Relaxed structures from a DFT study of Mn substituting for Al at the metastable form of the Σ5 (310)[001] symmetric tilt grain boundary in θ-CuAl2

They can include metastable forms and reference structures, such as a clean host or a free molecule. Learned potentials proposed many of the starting structures, and made any amorphous part.

A slab (Al111Cu56Mn, net moment 3.5 μB), relaxed in r2SCAN with the first 24 atoms held:
168
Lattice="9.5995 0 0 -2.3999 9.4891 0 0 0 39.15" pbc="T T F"
Al 1.202 6.825 18.48
Al 6.001 6.825 18.48
Al 1.202 3.579 18.765
Al 6.001 3.579 18.765
Cu 0.028 1.049 19.015
Cu 2.376 1.049 19.015
Cu 4.827 1.049 19.015
Cu 7.175 1.049 19.015
Al -1.198 5.928 19.406
Al 3.602 5.928 19.406
Al 3.602 2.924 19.927
Al 8.401 2.924 19.927
Al -1.198 8.62 20.423
Al 3.602 8.62 20.423
Al 1.202 2.212 21.069
Al 6.001 2.212 21.069
Al 3.602 0.432 21.234
Al 8.401 0.432 21.234
Cu 0.023 4.559 21.152
Cu 2.381 4.559 21.152
Cu 4.822 4.559 21.152
Cu 7.181 4.559 21.152
Al 1.202 6.794 21.172
Al 6.001 6.794 21.172
Al -1.216 6.863 6.498
Al 3.587 6.921 6.495
Al 1.177 7.232 7.486
Al 5.993 7.233 7.493
Cu -0.008 4.994 7.639
Cu 2.393 5.046 7.623
Cu 4.777 5.044 7.628
Cu 7.178 4.993 7.636
Al -1.199 8.963 8.101
Al 3.59 8.99 8.1
Al 1.289 2.932 8.173
Al 5.885 2.93 8.175
Al 8.388 3.382 9.142
Al -1.213 6.497 9.273
Al 3.588 6.527 9.286
Mn 3.586 3.529 9.429
Cu 0.002 1.197 9.459
Cu 2.394 1.175 9.489
Cu 4.784 1.178 9.496
Cu 7.184 1.202 9.466
Al 1.193 8.488 9.843
Al 5.987 8.509 9.837
Al 1.218 5.265 9.89
Al 5.958 5.262 9.892
Al 1.207 2.829 11.055
Al 5.975 2.826 11.059
Al -1.215 9.137 11.135
Al 3.591 9.153 11.141
Cu -0.01 6.886 11.438
Cu 7.188 6.89 11.434
Cu 2.386 6.922 11.461
Cu 4.796 6.929 11.454
Al 8.394 4.621 11.607
Al 3.59 1.511 11.714
Al 8.396 1.508 11.685
Al 3.591 4.703 11.76
Al 1.186 8.576 12.933
Al 6 8.583 12.928
Al 1.177 5.343 13.06
Al 6 5.351 13.059
Cu -0.006 3.11 13.289
Cu 2.385 3.109 13.328
Cu 4.797 3.111 13.332
Cu 7.188 3.115 13.288
Al 1.198 0.869 13.541
Al 5.989 0.877 13.552
Al -1.206 7.138 13.659
Al 3.599 7.144 13.668
Al 3.587 1.516 14.887
Al 8.392 1.525 14.873
Al 3.593 4.737 14.902
Al 8.395 4.729 14.893
Cu -0.01 8.79 15.162
Cu 2.404 8.793 15.162
Cu 4.792 8.796 15.163
Cu 7.201 8.793 15.16
Al 1.204 6.551 15.456
Al 5.998 6.553 15.455
Al 1.192 3.382 15.563
Al 6.005 3.381 15.564
Al 1.199 0.954 16.744
Al 6.002 0.957 16.747
Al -1.203 7.307 16.868
Al 3.598 7.313 16.881
Cu -0.005 5.034 17.146
Cu 4.794 5.032 17.148
Cu 7.207 5.034 17.148
Al 3.604 2.716 17.244
Al 8.405 2.717 17.238
Cu 2.408 5.033 17.151
Al 1.201 9.154 17.328
Al 6 9.152 17.329
Al 3.603 2.856 22.685
Al 8.402 2.855 22.685
Al -1.195 6.096 22.711
Al 3.605 6.097 22.709
Cu 0.002 8.314 22.8
Cu 2.402 8.314 22.799
Cu 4.803 8.315 22.801
Cu 7.202 8.314 22.799
Al 1.201 0.98 23.332
Al 6 0.98 23.332
Al 1.199 4.268 23.366
Al 5.998 4.269 23.367
Al 3.602 0.33 24.541
Al 8.401 0.33 24.542
Al 1.203 6.722 24.465
Al 6.003 6.722 24.466
Cu 0 2.594 24.87
Cu 2.402 2.597 24.871
Cu 4.8 2.595 24.871
Cu 7.201 2.596 24.87
Al -1.202 4.851 25.119
Al 3.598 4.851 25.118
Al -1.199 8.04 25.105
Al 3.6 8.04 25.105
Al 1.206 0.941 26.384
Al 6.006 0.941 26.384
Al 1.199 4.173 26.489
Al 5.999 4.173 26.488
Cu 0 6.423 26.724
Cu 2.401 6.425 26.727
Cu 4.8 6.423 26.724
Cu 7.201 6.425 26.727
Al 1.2 8.656 26.969
Al 5.999 8.656 26.97
Al 3.604 2.338 27.085
Al 8.404 2.337 27.085
Al -1.197 4.764 28.263
Al 3.602 4.764 28.263
Al -1.194 7.961 28.38
Al 3.605 7.961 28.38
Cu 0.008 0.705 28.608
Cu 2.401 0.706 28.608
Cu 4.807 0.705 28.608
Cu 7.201 0.706 28.609
Al 1.201 2.943 28.881
Al 6 2.943 28.88
Al 1.199 6.119 28.971
Al 5.999 6.118 28.971
Al 1.206 8.57 30.132
Al 6.006 8.57 30.132
Al 3.602 2.262 30.18
Al 8.401 2.263 30.179
Cu -0.003 4.49 30.515
Cu 2.406 4.489 30.515
Cu 4.796 4.489 30.514
Cu 7.206 4.489 30.515
Al -1.2 6.722 30.801
Al 3.6 6.723 30.801
Al 1.204 0.364 30.868
Al 6.003 0.364 30.868
Al 1.205 2.788 32.01
Al 6.005 2.788 32.011
Al 1.202 6.122 31.966
Al 6.001 6.122 31.966
Cu 0.013 8.257 32.359
Cu 2.392 8.256 32.359
Cu 4.813 8.257 32.359
Cu 7.192 8.256 32.359
Al 3.606 0.937 32.568
Al 8.406 0.938 32.568
Al 3.605 3.657 32.631
Al 8.405 3.657 32.631

A slab (Al111Cu56Mn, net moment 3.8 μB), relaxed in r2SCAN with the first 24 atoms held:
168
Lattice="9.5995 0 0 -2.3999 9.4891 0 0 0 39.15" pbc="T T F"
Al 1.202 6.825 18.48
Al 6.001 6.825 18.48
Al 1.202 3.579 18.765
Al 6.001 3.579 18.765
Cu 0.028 1.049 19.015
Cu 2.376 1.049 19.015
Cu 4.827 1.049 19.015
Cu 7.175 1.049 19.015
Al -1.198 5.928 19.406
Al 3.602 5.928 19.406
Al 3.602 2.924 19.927
Al 8.401 2.924 19.927
Al -1.198 8.62 20.423
Al 3.602 8.62 20.423
Al 1.202 2.212 21.069
Al 6.001 2.212 21.069
Al 3.602 0.432 21.234
Al 8.401 0.432 21.234
Cu 0.023 4.559 21.152
Cu 2.381 4.559 21.152
Cu 4.822 4.559 21.152
Cu 7.181 4.559 21.152
Al 1.202 6.794 21.172
Al 6.001 6.794 21.172
Al -1.212 6.897 6.514
Al 3.587 6.898 6.514
Al 1.187 7.233 7.511
Al 5.987 7.233 7.512
Cu -0.012 5.016 7.656
Cu 2.388 5.017 7.652
Cu 4.788 5.016 7.656
Cu 7.188 5.017 7.653
Al 1.189 2.913 8.122
Al 5.988 2.913 8.124
Al -1.199 8.999 8.101
Al 3.6 8.999 8.102
Al 3.588 3.434 9.232
Al 8.389 3.434 9.232
Al -1.211 6.54 9.286
Al 3.589 6.54 9.287
Cu -0.006 1.216 9.485
Cu 2.389 1.218 9.486
Cu 4.794 1.216 9.486
Cu 7.189 1.218 9.486
Al 1.192 8.523 9.842
Al 5.991 8.523 9.842
Al 1.192 5.284 9.907
Al 5.992 5.285 9.908
Al 1.19 2.847 11.063
Al 5.99 2.847 11.064
Al -1.21 9.164 11.144
Al 3.589 9.164 11.144
Cu -0.008 6.919 11.447
Cu 2.392 6.918 11.449
Cu 4.791 6.919 11.447
Cu 7.192 6.918 11.449
Al 3.594 4.651 11.649
Al 8.394 4.651 11.649
Al 3.593 1.51 11.717
Al 8.393 1.51 11.716
Al 1.193 8.574 12.939
Al 5.993 8.575 12.94
Al 1.189 5.342 13.038
Al 5.989 5.342 13.038
Cu -0.007 3.112 13.313
Cu 2.388 3.114 13.31
Cu 4.793 3.112 13.313
Cu 7.188 3.114 13.31
Al 1.194 0.872 13.553
Al 5.993 0.872 13.553
Al -1.203 7.141 13.666
Al 3.596 7.141 13.666
Al 3.589 1.518 14.885
Al 8.388 1.519 14.885
Al 3.595 4.734 14.898
Al 8.394 4.734 14.898
Cu -0.01 8.789 15.168
Cu 2.402 8.789 15.167
Cu 4.79 8.789 15.168
Cu 7.202 8.79 15.167
Al 6 6.548 15.449
Al 1.199 6.548 15.45
Al 1.198 3.381 15.561
Al 5.998 3.381 15.561
Al 1.2 0.956 16.745
Al 6 0.956 16.745
Al -1.203 7.306 16.876
Al 3.597 7.305 16.875
Cu -0.005 5.031 17.147
Cu 2.407 5.032 17.149
Cu 4.795 5.032 17.146
Cu 7.207 5.032 17.148
Al 3.606 2.717 17.242
Al 8.405 2.717 17.243
Al 1.2 9.153 17.33
Al 6.001 9.153 17.33
Al 3.605 2.856 22.686
Al 8.403 2.853 22.684
Al -1.195 6.094 22.716
Al 3.604 6.098 22.704
Cu 0.004 8.313 22.801
Cu 2.404 8.314 22.795
Cu 4.803 8.314 22.796
Cu 7.203 8.313 22.801
Al 1.203 0.978 23.334
Al 6.004 0.98 23.33
Al 1.2 4.266 23.368
Al 6.002 4.264 23.365
Al 3.604 0.33 24.536
Al 8.404 0.329 24.535
Al 1.199 6.722 24.462
Al 6.013 6.718 24.461
Cu 0.003 2.595 24.873
Cu 2.404 2.594 24.873
Cu 4.804 2.594 24.873
Cu 7.206 2.596 24.873
Al 3.599 4.845 25.111
Al -1.198 4.852 25.13
Al -1.197 8.032 25.114
Al 3.602 8.037 25.097
Al 1.207 0.934 26.388
Al 6.009 0.936 26.378
Al 1.205 4.165 26.498
Al 6 4.172 26.489
Cu 0.004 6.414 26.75
Cu 2.399 6.417 26.703
Cu 4.807 6.418 26.698
Cu 7.204 6.417 26.751
Al 1.19 8.651 26.951
Al 6.014 8.655 26.953
Al 3.599 2.344 27.091
Al 8.414 2.34 27.091
Al -1.191 4.761 28.297
Al 3.604 4.779 28.265
Al 3.606 7.992 28.284
Al -1.194 7.927 28.425
Cu 0.006 0.677 28.614
Cu 2.402 0.676 28.608
Cu 4.803 0.703 28.59
Cu 7.208 0.705 28.595
Al 1.196 2.915 28.885
Al 6.009 2.923 28.881
Al 1.217 6.112 28.989
Al 5.989 6.1 28.98
Al 5.978 8.546 30.143
Al 1.23 8.557 30.147
Al 3.603 2.229 30.183
Al 8.402 2.229 30.193
Cu 2.407 4.45 30.49
Cu 4.799 4.444 30.488
Cu 0.004 4.467 30.546
Cu 7.207 4.46 30.541
Mn 3.602 6.812 30.638
Al 1.206 0.325 30.866
Al 6.003 0.342 30.851
Al -1.196 6.673 30.874
Al 5.91 6.147 31.901
Al 1.298 6.164 31.897
Al 1.225 2.759 32.017
Al 5.989 2.755 32.015
Cu 0.019 8.25 32.38
Cu 7.188 8.23 32.374
Cu 2.397 8.309 32.397
Cu 4.807 8.291 32.39
Al 8.447 0.925 32.594
Al 3.572 0.968 32.594
Al 8.406 3.608 32.634
Al 3.609 3.725 32.604
